Relaxed structures from a DFT study of one Sn atom on free-standing monolayer GaS with one S vacancy in the upper face

They can include metastable forms and reference structures, such as a clean host or a free molecule. Learned potentials proposed many of the starting structures, and made any amorphous part.

A slab (Ga32S31Sn), relaxed in r2SCAN+rVV10:
64
Lattice="14.3082 0 0 -7.1541 12.3913 0 0 0 19" pbc="T T F"
S -1.787 3.143 7.111
S 1.782 3.143 7.111
S -3.567 6.203 7.137
S 3.564 6.203 7.137
S -5.327 9.274 7.109
S 5.323 9.275 7.109
S -3.542 12.366 7.11
S -0.002 12.379 7.135
S 3.539 12.366 7.109
S 5.352 3.092 7.191
S 8.952 3.092 7.191
S -0.002 6.181 7.23
S 7.153 6.208 7.19
S -1.803 9.301 7.23
S 1.798 9.301 7.229
S -0.002 0 8.179
Ga 5.383 1.005 8.237
Ga 8.922 1.004 8.236
Ga 7.151 4.131 8.239
Ga 3.559 4.162 8.238
Ga 10.744 4.162 8.238
Ga 5.33 7.226 8.237
Ga 8.976 7.226 8.238
Ga 2.106 1.217 8.345
Ga 12.2 1.216 8.345
Ga -0.003 4.093 8.28
Ga -1.802 7.221 8.269
Ga 1.799 7.221 8.268
Ga 7.152 9.958 8.343
Ga -3.612 10.344 8.278
Ga -0.002 10.342 8.267
Ga 3.607 10.345 8.279
Ga 5.407 1.008 10.686
Ga 8.898 1.007 10.685
Ga -0.002 4.089 10.744
Ga 7.152 4.13 10.663
Ga 3.575 4.181 10.687
Ga 10.729 4.18 10.687
Ga -1.805 7.22 10.701
Ga 1.801 7.22 10.7
Ga 5.321 7.204 10.686
Ga 8.984 7.204 10.687
Ga -3.616 10.347 10.742
Ga -0.002 10.343 10.699
Ga 3.61 10.347 10.743
Ga 2.165 1.252 10.765
Ga 12.14 1.251 10.765
Ga 7.152 9.89 10.764
Sn -0.001 0.001 10.852
S 5.366 3.099 11.721
S 8.938 3.099 11.72
S -0.002 6.196 11.748
S 7.152 6.193 11.72
S -1.791 9.294 11.746
S 1.785 9.293 11.747
S -3.575 6.198 11.803
S 3.571 6.199 11.802
S -0.001 12.386 11.802
S -1.853 3.226 11.891
S 1.849 3.226 11.891
S -5.288 9.176 11.89
S 5.284 9.176 11.89
S -3.437 12.381 11.889
S 3.434 12.381 11.89

A slab (Ga32S31Sn), relaxed in r2SCAN+rVV10:
64
Lattice="14.3082 0 0 -7.1541 12.3913 0 0 0 19" pbc="T T F"
S -6.899 12.235 6.412
S -1.784 3.149 6.824
S 3.525 12.347 6.825
S 1.799 3.071 6.889
S 5.377 3.079 6.938
S -3.552 6.16 6.939
S 0.023 6.186 6.919
S 3.599 6.173 6.95
S 7.168 6.182 6.939
S -5.277 9.216 6.858
S -1.725 9.247 6.911
S 1.799 9.262 6.918
S 5.388 9.284 6.89
S -3.473 12.339 6.856
S 0.034 12.374 6.938
S 8.949 3.086 7.044
Ga 1.814 0.92 7.828
Ga 7.256 10.348 7.835
Sn 12.787 0.866 7.891
Ga 3.585 10.308 7.949
Ga 5.399 1.003 7.998
Ga 0.009 4.115 7.95
Ga 3.571 4.091 7.997
Ga 7.125 4.138 8.041
Ga -1.774 7.197 8.006
Ga 1.804 7.209 8.003
Ga 5.388 7.239 7.998
Ga 8.978 7.199 7.999
Ga -3.516 10.282 7.954
Ga 0.026 10.314 8.005
Ga 8.982 1.006 8.065
Ga 10.768 4.095 8.067
Ga 11.399 1.673 9.966
Ga 1.496 0.686 10.294
Ga 7.295 10.741 10.299
Ga 5.289 1.01 10.437
Ga -0.03 4.073 10.391
Ga 3.512 4.055 10.437
Ga 1.794 7.215 10.434
Ga 5.39 7.311 10.437
Ga 8.915 7.293 10.437
Ga -3.536 10.291 10.396
Ga 3.603 10.362 10.39
Ga 8.766 1.006 10.511
Ga 7.068 4.171 10.475
Ga 10.66 4.283 10.514
Ga -1.777 7.211 10.453
Ga 0.014 10.31 10.452
S 1.67 2.859 11.367
S -5.4 9.389 11.417
S 5.503 9.501 11.371
S -3.686 12.359 11.416
S 5.303 3.073 11.536
S 8.874 3.129 11.524
S 0.018 6.139 11.494
S 3.584 6.182 11.482
S 7.135 6.249 11.536
S -1.762 9.27 11.518
S 1.837 9.29 11.494
S 12.495 3.116 11.56
S -3.604 6.313 11.607
S -0.121 12.343 11.605
S 3.538 12.388 11.554
Ga 13.227 0.61 12.588

A slab (Ga32S31Sn), relaxed in r2SCAN+rVV10:
64
Lattice="14.3082 0 0 -7.1541 12.3913 0 0 0 19" pbc="T T F"
S 14.278 0.018 6.5
S 7.118 0.012 6.621
S 10.659 0.022 6.626
S 5.302 3.127 6.637
S 8.873 3.137 6.634
S 12.465 3.148 6.623
S -0.011 6.197 6.638
S 7.097 6.235 6.636
S 10.702 6.22 6.619
S -5.355 9.303 6.569
S -1.77 9.283 6.606
S 1.782 9.302 6.641
S -3.58 12.377 6.571
S 1.738 3.1 6.651
S 3.558 6.207 6.695
S 5.338 9.338 6.655
Ga 1.768 0.988 7.644
Ga 7.184 10.368 7.645
Ga 5.321 1.046 7.678
Ga 8.873 1.069 7.704
Ga -0.045 4.149 7.726
Ga 3.512 4.126 7.743
Ga 7.082 4.171 7.711
Ga 10.666 4.171 7.702
Ga -1.802 7.231 7.703
Ga 1.759 7.245 7.732
Ga 5.337 7.287 7.743
Ga 8.908 7.26 7.675
Ga -3.562 10.317 7.667
Ga -0.01 10.336 7.705
Ga 3.538 10.356 7.73
Sn 12.519 1.033 8.016
Ga 1.617 0.66 10.074
Ga 5.309 1.042 10.109
Ga 8.849 1.095 10.141
Ga 10.629 4.177 10.139
Ga -1.788 7.204 10.145
Ga 8.907 7.269 10.107
Ga -3.51 10.285 10.112
Ga 0.02 10.336 10.147
Ga 7.398 10.659 10.076
Ga -0.076 4.078 10.169
Ga 3.471 4.065 10.187
Ga 7.051 4.189 10.152
Ga 1.771 7.238 10.163
Ga 5.37 7.353 10.188
Ga 3.584 10.417 10.172
Ga 12.651 0.957 11.039
S 7.082 0.02 11.201
S 1.631 2.842 11.155
S 5.292 3.092 11.23
S 8.838 3.157 11.215
S 0.002 6.165 11.221
S 3.559 6.205 11.219
S 10.678 6.245 11.198
S 7.123 6.261 11.229
S -5.328 9.312 11.164
S -1.744 9.266 11.215
S 1.815 9.305 11.222
S 5.51 9.557 11.157
S -3.581 12.347 11.162
S 10.511 0.027 11.309
S 12.386 3.274 11.308
Ga -6.973 12.274 12.5

A slab (Ga32S31Sn), relaxed in r2SCAN+rVV10:
64
Lattice="14.3082 0 0 -7.1541 12.3913 0 0 0 19" pbc="T T F"
S 14.276 0.018 6.498
S 7.115 0.013 6.616
S 10.657 0.023 6.621
S 1.736 3.1 6.65
S 5.301 3.127 6.632
S 8.873 3.138 6.629
S 12.464 3.149 6.62
S -0.012 6.198 6.636
S 7.096 6.236 6.632
S 10.703 6.22 6.616
S -5.355 9.302 6.566
S -1.772 9.284 6.603
S 1.781 9.303 6.635
S 5.338 9.338 6.649
S -3.582 12.377 6.566
S 3.557 6.208 6.69
Ga 1.766 0.988 7.642
Ga 7.183 10.366 7.641
Ga 5.318 1.047 7.673
Ga 8.871 1.07 7.699
Ga 3.512 4.127 7.739
Ga -0.046 4.15 7.725
Ga 7.082 4.172 7.706
Ga 10.664 4.172 7.699
Ga -1.803 7.232 7.701
Ga 1.759 7.246 7.727
Ga 5.336 7.287 7.738
Ga 8.908 7.259 7.672
Ga -3.563 10.318 7.663
Ga -0.011 10.337 7.701
Ga 3.537 10.356 7.724
Sn 12.516 1.035 8.013
Ga 1.612 0.658 10.072
Ga 5.306 1.043 10.105
Ga 8.847 1.097 10.136
Ga 7.05 4.19 10.147
Ga 10.63 4.178 10.137
Ga -1.789 7.206 10.142
Ga 8.907 7.268 10.103
Ga -3.51 10.288 10.109
Ga 0.019 10.338 10.142
Ga 7.396 10.658 10.071
Ga -0.076 4.08 10.168
Ga 3.47 4.066 10.183
Ga 1.77 7.24 10.158
Ga 5.369 7.353 10.184
Ga 3.583 10.419 10.166
Ga 12.652 0.958 11.039
S 7.079 0.021 11.196
S 1.633 2.845 11.152
S 5.291 3.093 11.225
S 8.838 3.158 11.211
S 0.002 6.168 11.217
S 3.558 6.208 11.215
S 10.677 6.246 11.196
S 7.121 6.261 11.225
S -5.328 9.312 11.158
S -1.744 9.269 11.211
S 1.815 9.308 11.218
S 5.509 9.559 11.152
S -3.584 12.349 11.161
S 10.51 0.029 11.301
S 12.387 3.276 11.305
Ga -6.986 12.256 12.502

A slab (Ga32S31Sn), relaxed in r2SCAN+rVV10:
64
Lattice="14.3082 0 0 -7.1541 12.3913 0 0 0 19" pbc="T T F"
Sn 12.45 1.234 6.352
S 7.215 12.061 6.959
S 5.186 9.099 7.142
S 3.296 12.259 7.23
S -5.272 9.165 7.35
S 8.909 3.143 7.504
S 10.753 6.088 7.53
S 7.116 6.158 7.493
S 1.656 9.177 7.452
S -0.149 12.387 7.503
S 3.482 0.001 7.573
S 5.256 3.071 7.608
S 3.45 6.055 7.578
S -1.843 9.229 7.58
S 1.627 3.002 7.661
S -0.107 6.008 7.693
Ga 7.034 10.049 8.226
Ga 3.546 10.234 8.338
Ga 1.471 0.802 8.503
Ga 8.854 1.031 8.47
Ga 5.275 7.2 8.48
Ga 8.945 7.192 8.538
S 12.394 2.717 8.576
Ga 7.082 4.123 8.599
Ga 1.697 7.17 8.625
Ga -3.65 10.315 8.593
Ga -0.048 10.309 8.566
Ga 5.259 1.001 8.669
Ga 3.453 4.029 8.72
Ga -1.852 7.175 8.687
Ga 10.551 4.176 8.796
Ga 0.051 4.053 8.967
Ga 0.316 0.256 10.57
Ga 7.161 10.302 10.649
Ga 12.61 1.445 10.737
Ga 3.645 10.415 10.769
Ga 8.93 1.125 10.903
Ga 5.357 7.35 10.914
Ga 7.137 4.187 11.036
Ga 8.947 7.292 10.985
Ga -3.626 10.418 11.05
Ga 0.012 10.387 10.992
Ga 5.394 1.084 11.106
Ga -1.824 7.282 11.125
Ga 1.782 7.325 11.054
Ga 3.559 4.191 11.174
Ga 10.639 4.292 11.222
Ga 0.077 4.239 11.401
S 10.876 0.175 11.681
S 5.399 9.439 11.909
Ga 1.849 1.21 12.007
S 7.121 6.288 12.018
S 1.882 9.447 11.995
S 8.849 9.364 11.981
S 7.241 0.054 12.07
S 8.876 3.114 12.148
S 3.617 6.33 12.076
S -1.792 9.385 12.09
S -1.851 3.234 12.235
S 5.386 3.159 12.163
S -3.64 6.345 12.249
S 0.009 6.385 12.258
S -3.384 12.386 12.363
S 1.903 3.419 12.648

A slab (Ga32S31Sn), relaxed in r2SCAN+rVV10:
64
Lattice="14.3082 0 0 -7.1541 12.3913 0 0 0 19" pbc="T T F"
S -5.237 9.168 6.889
S -3.405 12.341 6.889
S 1.768 3.177 7.026
S 5.286 9.271 7.026
S -6.972 12.285 7.031
S 5.378 3.102 7.108
S 3.565 6.202 7.077
S 7.157 6.182 7.108
S -1.723 9.255 7.114
S 7.274 0.004 7.163
S 8.989 3.07 7.223
S 10.787 6.089 7.163
S 0.006 6.151 7.201
S 1.83 9.309 7.201
S 10.85 0.028 7.313
S 12.555 2.98 7.314
Ga 2.019 1.059 7.968
Ga 7.246 10.112 7.967
Ga 5.407 1.007 8.131
Ga 3.561 4.144 8.149
Ga 5.346 7.235 8.149
Ga 8.984 7.204 8.13
Ga -3.563 10.317 8.052
Ga 7.156 4.129 8.199
Ga -1.779 7.208 8.224
Ga 1.809 7.216 8.217
Ga 0.021 10.327 8.224
Ga 12.786 0.878 8.327
Ga 9.009 1.027 8.325
Ga 0.018 4.083 8.29
Ga 10.769 4.074 8.325
Ga 3.626 10.333 8.29
Ga 1.963 1.236 10.38
Ga 7.065 10.072 10.38
Ga -3.654 10.37 10.511
Sn 13.979 0.189 10.608
Ga 5.294 1.032 10.569
Ga 3.548 4.19 10.594
Ga 7.104 4.159 10.628
Ga 5.299 7.223 10.594
Ga 8.907 7.289 10.569
Ga 1.769 7.238 10.652
Ga -1.831 7.257 10.652
Ga -0.047 10.347 10.652
Ga 8.83 1.069 10.761
Ga -0.028 4.122 10.754
Ga 10.642 4.209 10.761
Ga 3.57 10.354 10.753
S 3.498 0.022 11.621
S 8.884 9.35 11.621
S 7.017 0.018 11.733
S 1.829 3.132 11.722
S 5.312 3.104 11.651
S -0.03 6.24 11.737
S 3.551 6.21 11.727
S 7.121 6.238 11.651
S 10.647 6.304 11.733
S 5.356 9.24 11.722
S -1.88 9.345 11.659
S 1.734 9.296 11.736
S 8.852 3.15 11.798
Ga 12.211 1.21 11.934
S -1.916 3.448 12.111
S 3.209 12.326 12.111

A slab (Ga32S31Sn), relaxed in r2SCAN+rVV10:
64
Lattice="14.3082 0 0 -7.1541 12.3913 0 0 0 19" pbc="T T F"
S 3.557 -0.001 7.183
S 7.127 0.002 7.163
S 10.697 -0.001 7.183
S 1.756 3.118 7.182
S 5.332 3.103 7.177
S 8.92 3.104 7.176
S 12.497 3.119 7.182
S -0.027 6.197 7.217
S 3.543 6.208 7.163
S 7.126 6.21 7.176
S 10.71 6.208 7.162
S -1.823 9.307 7.217
S 1.768 9.307 7.216
S 5.327 9.301 7.184
S 8.928 9.301 7.182
S 14.281 0.009 7.44
Ga 5.348 1.036 8.248
Ga 8.905 1.036 8.247
Ga 7.126 4.139 8.239
Ga 3.549 4.151 8.248
Ga 10.702 4.151 8.247
Ga 5.328 7.231 8.248
Ga 8.925 7.231 8.247
Ga 1.853 1.095 8.326
Ga 12.402 1.095 8.327
Ga -0.028 4.126 8.286
Ga -1.825 7.232 8.27
Ga 1.77 7.233 8.27
Ga 7.128 10.23 8.327
Ga -3.616 10.341 8.286
Ga -0.027 10.345 8.27
Ga 3.561 10.342 8.287
Ga 5.39 1.037 10.686
Ga 8.863 1.038 10.686
Ga -0.028 4.129 10.733
Ga 7.126 4.139 10.673
Ga 3.572 4.186 10.686
Ga 10.679 4.188 10.685
Ga -1.826 7.232 10.706
Ga 1.771 7.233 10.706
Ga 5.309 7.193 10.686
Ga 8.945 7.192 10.685
Ga -3.614 10.34 10.733
Ga -0.027 10.345 10.706
Ga 3.559 10.34 10.733
Ga 2.034 1.2 10.772
Ga 12.219 1.203 10.774
Ga 7.13 10.018 10.774
Sn 14.28 0.008 11.492
S 5.346 3.112 11.746
S 8.905 3.112 11.746
S 7.126 6.193 11.747
S 3.689 0.006 11.838
S 7.127 0.006 11.797
S 10.563 0.007 11.838
S 1.828 3.229 11.838
S 12.423 3.232 11.838
S -0.027 6.212 11.77
S 3.547 6.206 11.798
S 10.706 6.206 11.798
S 5.266 9.182 11.838
S 8.989 9.18 11.838
S -1.809 9.299 11.77
S 1.755 9.299 11.771

A slab (Ga32S31Sn), relaxed in r2SCAN+rVV10:
64
Lattice="14.3082 0 0 -7.1541 12.3913 0 0 0 19" pbc="T T F"
Sn 7.141 11.022 6.376
S -0.019 1.056 7.007
S 5.342 3.094 7.946
S 8.931 3.094 7.947
S -1.873 3.28 7.934
S 1.837 3.28 7.935
S -0.017 6.294 7.921
S -1.813 9.304 7.929
S 1.779 9.305 7.929
S -3.657 12.355 7.881
S -0.018 12.388 7.946
S 3.62 12.356 7.882
S 7.137 6.138 8.021
S 3.578 6.205 7.985
S 10.696 6.204 7.986
S 5.323 9.165 8.062
S 8.953 9.161 8.066
Ga 1.606 1.093 8.726
Ga 12.665 1.096 8.727
Ga 7.139 10.476 8.946
Ga 5.3 1.018 8.976
Ga 8.972 1.019 8.976
Ga -0.017 4.239 8.973
Ga -1.819 7.256 9.034
Ga 1.784 7.256 9.034
Ga -3.593 10.31 9.019
Ga -0.017 10.316 9.006
Ga 3.56 10.31 9.018
Ga 7.136 4.062 9.06
Ga 3.602 4.17 9.07
Ga 10.671 4.169 9.071
Ga 5.35 7.135 9.122
Ga 8.924 7.132 9.124
Ga 1.376 0.887 11.24
Ga 12.896 0.889 11.241
Ga 5.263 1.011 11.417
Ga 9.009 1.011 11.417
Ga -0.018 4.175 11.396
Ga -3.617 10.311 11.442
Ga -0.017 10.312 11.443
Ga 3.584 10.311 11.441
Ga 7.137 10.341 11.4
Ga 3.557 4.088 11.486
Ga 7.136 4.058 11.508
Ga 10.716 4.088 11.487
Ga -1.811 7.239 11.482
Ga 1.777 7.239 11.481
Ga 5.361 7.172 11.55
Ga 8.913 7.171 11.551
S 3.332 0.026 12.355
S 10.941 0.026 12.354
S 1.702 2.975 12.368
S 12.572 2.976 12.369
S 7.136 0.004 12.455
S -0.017 6.205 12.546
S -1.819 9.318 12.543
S 1.786 9.318 12.542
S 5.382 9.311 12.539
S 8.892 9.31 12.538
S 5.325 3.032 12.565
S 8.948 3.033 12.565
S 7.136 6.119 12.624
S 3.531 6.163 12.586
S 10.743 6.163 12.588

A slab (Ga32S31Sn), relaxed in r2SCAN+rVV10:
64
Lattice="14.3082 0 0 -7.1541 12.3913 0 0 0 19" pbc="T T F"
S 3.296 12.309 6.345
S 7.013 12.355 6.421
S -1.865 3.292 6.451
S 8.851 3.131 6.634
S 10.651 6.276 6.638
S 1.707 9.275 6.638
S 5.301 9.275 6.624
S 6.995 0.012 6.692
S 1.692 3.081 6.685
S 5.279 3.084 6.7
S -0.051 6.223 6.652
S 3.516 6.168 6.697
S 7.089 6.22 6.668
S -5.387 9.34 6.677
S -1.863 9.329 6.703
S 3.446 0.029 6.783
Ga 8.841 1.026 7.644
Sn 12.27 1.088 7.607
Ga 3.496 10.343 7.635
Ga 1.548 0.995 7.741
Ga -0.077 4.163 7.723
Ga 7.065 4.153 7.736
Ga 10.65 4.204 7.661
Ga -1.84 7.249 7.735
Ga 1.732 7.231 7.743
Ga 5.297 7.238 7.748
Ga 8.868 7.28 7.738
Ga 7.084 10.356 7.681
Ga 5.247 1.048 7.839
Ga 3.482 4.098 7.766
Ga -0.056 10.33 7.751
Ga -3.631 10.355 7.841
Ga 0.767 0.663 10.024
Ga 8.993 1.054 10.09
Ga 10.655 4.197 10.107
Ga 3.644 10.403 10.087
Ga 7.367 10.545 10.148
Ga 3.48 4.02 10.205
Ga -0.066 4.108 10.182
Ga 7.07 4.157 10.173
Ga -1.78 7.211 10.169
Ga 1.789 7.235 10.174
Ga 5.352 7.284 10.188
Ga 8.9 7.272 10.173
Ga 0.039 10.327 10.184
Ga 5.348 1.022 10.28
Ga 12.685 1.178 10.29
Ga -3.515 10.335 10.293
S 1.631 2.812 11.123
S 5.466 9.448 11.147
S 7.253 0.02 11.217
S 10.828 0.076 11.164
S 8.897 3.117 11.167
S 0.013 6.177 11.244
S 3.547 6.162 11.233
S 10.689 6.233 11.217
S 1.879 9.331 11.199
S 5.314 3.113 11.303
S 12.394 3.24 11.281
S 7.121 6.224 11.254
S -1.705 9.234 11.272
S -5.349 9.303 11.295
S -3.333 12.25 11.527
Ga 1.637 0.346 12.655
